Relaxed structures: monolayer phosphorene on CoSi2(110)

The learned potential PET-MAD placed the sheet on the contact. DFT then relaxed the sheet and the contact's outer planes.

The sheet on a slab of the contact (Co15P16Si30), relaxed in r2SCAN+rVV10:
61
Lattice="6.5733 0 0 0 9.1731 0 0 0 26.5391" pbc="T T F"
Co 4.382 0.764 7.013
Co 2.191 3.822 7.013
Co 0 6.88 7.013
Si 0 0 7.085
Si 2.191 1.529 7.085
Si 4.382 3.058 7.085
Si 0 4.587 7.085
Si 2.191 6.115 7.085
Si 4.382 7.644 7.085
Si 3.287 0 8.877
Co 1.095 0.764 8.911
Si 5.478 1.529 8.877
Si 1.095 3.058 8.877
Co 5.478 3.822 8.911
Si 3.287 4.587 8.877
Si 5.478 6.115 8.877
Co 3.287 6.88 8.911
Si 1.095 7.644 8.877
Si 0 0 10.768
Co 4.382 0.764 10.762
Si 2.191 1.529 10.768
Si 4.382 3.058 10.768
Co 2.191 3.822 10.762
Si 0 4.587 10.768
Si 2.191 6.115 10.768
Co 0 6.88 10.762
Si 4.382 7.644 10.768
Si 3.287 0 12.626
Si 5.478 1.529 12.626
Si 1.095 3.058 12.626
Si 3.287 4.587 12.626
Si 5.478 6.115 12.626
Si 1.095 7.644 12.626
Co 1.095 0.764 12.66
Co 5.478 3.822 12.66
Co 3.287 6.88 12.66
Si 6.488 9.17 14.282
Si 4.295 3.02 14.436
Si 2.102 6.066 14.383
Si 4.415 7.627 14.379
Si 2.268 1.495 14.462
Si 0.01 4.665 14.467
Co 4.432 0.741 14.554
Co 2.142 3.803 14.585
Co 0.022 6.962 14.572
P 5.38 3.962 16.297
P 0.082 7.825 16.527
P 3.407 7.795 16.523
P 4.953 0.223 16.741
P 1.893 3.672 16.723
P 1.745 0.141 16.773
P 0.128 2.398 17.104
P 3.545 2.626 17.598
P 5.035 5.106 18.261
P 1.653 5.152 18.429
P 3.358 6.508 18.38
P 0.033 6.643 18.467
P 1.615 0.305 19.126
P 4.973 0.348 19.125
P 0.015 1.842 19.314
P 3.268 1.701 19.549

The sheet on a slab of the contact (Co18P16Si36), relaxed in r2SCAN+rVV10:
70
Lattice="6.5733 0 0 0 9.1731 0 0 0 28.4192" pbc="T T F"
Co 1.095 0.764 7.012
Co 5.478 3.822 7.012
Co 3.287 6.88 7.012
Si 3.287 0 7.097
Si 5.478 1.529 7.097
Si 1.095 3.058 7.097
Si 3.287 4.587 7.097
Si 5.478 6.115 7.097
Si 1.095 7.644 7.097
Si 0 0 8.881
Co 4.382 0.764 8.919
Si 2.191 1.529 8.881
Si 4.382 3.058 8.881
Co 2.191 3.822 8.919
Si 0 4.587 8.881
Si 2.191 6.115 8.881
Co 0 6.88 8.919
Si 4.382 7.644 8.881
Si 3.287 0 10.782
Co 1.095 0.764 10.759
Si 5.478 1.529 10.782
Si 1.095 3.058 10.782
Co 5.478 3.822 10.759
Si 3.287 4.587 10.782
Si 5.478 6.115 10.782
Co 3.287 6.88 10.759
Si 1.095 7.644 10.782
Si 0 0 12.63
Si 2.191 1.529 12.63
Si 4.382 3.058 12.63
Si 0 4.587 12.63
Si 2.191 6.115 12.63
Si 4.382 7.644 12.63
Co 4.382 0.764 12.651
Co 2.191 3.822 12.651
Co 0 6.88 12.651
Si 3.287 0 14.509
Co 1.095 0.764 14.527
Si 5.478 1.529 14.509
Si 1.095 3.058 14.509
Co 5.478 3.822 14.527
Si 3.287 4.587 14.509
Si 5.478 6.115 14.509
Co 3.287 6.88 14.527
Si 1.095 7.644 14.509
Si 6.502 0.002 16.165
Si 4.416 7.631 16.24
Si 2.266 1.496 16.326
Si 4.299 3.024 16.315
Si 0.012 4.659 16.339
Si 2.108 6.069 16.269
Co 4.429 0.735 16.436
Co 0.012 6.957 16.442
Co 2.145 3.804 16.466
P 5.385 3.94 18.162
P 3.329 7.717 18.383
P 0.022 7.773 18.418
P 4.885 0.149 18.617
P 1.863 3.638 18.605
P 1.683 0.085 18.656
P 0.102 2.357 18.962
P 3.511 2.616 19.5
P 4.985 5.042 20.123
P 3.31 6.453 20.247
P 1.602 5.104 20.307
P 6.552 6.595 20.345
P 1.561 0.258 21.001
P 4.916 0.305 20.983
P 6.536 1.799 21.174
P 3.211 1.655 21.424
